Relaxed structures from a DFT study of a free-standing 1.75 nm thick (0001) film of MoP (P-6m2); 11 atomic layers, both faces P-terminated

They can include metastable forms, forms that only their symmetry keeps from distorting, and reference structures, such as a clean host or a free molecule. Many lattices were held, and may come from another functional.

A film (5 Mo and 6 P atoms), relaxed in PBEsol:
11
Lattice="3.2359 0 0 1.618 2.8024 0 0 0 30.9" pbc="T T F"
P 1.618 0.934 7.579
Mo 0 0 9.131
P 1.618 0.934 10.743
Mo 0 0 12.305
P 1.618 0.934 13.878
Mo 0 0 15.45
P 1.618 0.934 17.022
Mo 0 0 18.595
P 1.618 0.934 20.157
Mo 0 0 21.769
P 1.618 0.934 23.321

A film (5 Mo and 6 P atoms), relaxed in r2SCAN:
11
Lattice="3.2359 0 0 1.618 2.8024 0 0 0 30.9" pbc="T T F"
P 1.618 0.934 7.513
Mo 0 0 9.072
P 1.618 0.934 10.702
Mo 0 0 12.275
P 1.618 0.934 13.864
Mo 0 0 15.45
P 1.618 0.934 17.036
Mo 0 0 18.625
P 1.618 0.934 20.198
Mo 0 0 21.828
P 1.618 0.934 23.387

A bulk crystal (P), relaxed in r2SCAN with the lattice free:
{"group": "Cmce", "cell": {"a": 3.293, "b": 10.989, "c": 4.548}, "sites": [["P", "8f", 0, 0.0953, 0.089]]}

A bulk crystal (P), relaxed in PBEsol with the lattice free:
{"group": "Cmce", "cell": {"a": 3.316, "b": 10.314, "c": 4.205}, "sites": [["P", "8f", 0, 0.1049, 0.0734]]}

A bulk crystal (P), relaxed in RPBE with the lattice free:
{"group": "Cmce", "cell": {"a": 3.313, "b": 13.951, "c": 4.756}, "sites": [["P", "8f", 0, 0.075, 0.4067]]}
